Relaxed surfaces of Zr2Pt2In (P4/mbm)

Miller indices refer to the conventional cell with roughly a = 7.5 Å, c = 3.5 Å. A slab's termination, or an adsorbate's site, needn't be the most stable one. Unless it was free, the lattice is the bulk crystal's, which may come from another functional.

A (201) slab with O added as an adsorbate (In6OPt12Zr12), relaxed in RPBE with the first 16 atoms held:
31
Lattice="7.6665 0 0 0 10.2973 0 0 0 21.4482" pbc="T T F"
Pt 4.903 4.132 6.442
Pt 6.596 9.28 6.442
Zr 5.045 1.31 6.699
Zr 6.455 6.459 6.699
In 0.015 3.425 6.859
In 3.818 8.574 6.859
Zr 1.371 0.309 7.443
Zr 2.462 5.458 7.443
Pt 2.747 2.661 7.499
Pt 1.086 7.81 7.499
Pt 6.67 1.33 8.809
Pt 4.829 6.479 8.809
Zr 5.119 3.632 9.053
Zr 6.38 8.781 9.053
In 3.833 0.588 9.474
In 0 5.737 9.474
Zr 1.28 2.679 9.868
Zr 2.511 7.923 9.861
Pt 2.792 5.09 10.154
Pt 0.974 10.198 10.249
Pt 4.904 8.636 11.282
Pt 6.555 3.592 11.408
Zr 5.199 5.939 11.519
Zr 6.099 0.854 11.712
In 3.742 3.152 12.14
In 7.665 8.038 12.064
Zr 1.122 4.993 12.248
Pt 1.069 2.102 12.422
Pt 2.733 7.306 12.447
Zr 2.941 10.248 12.396
O 4.631 0.76 13.12
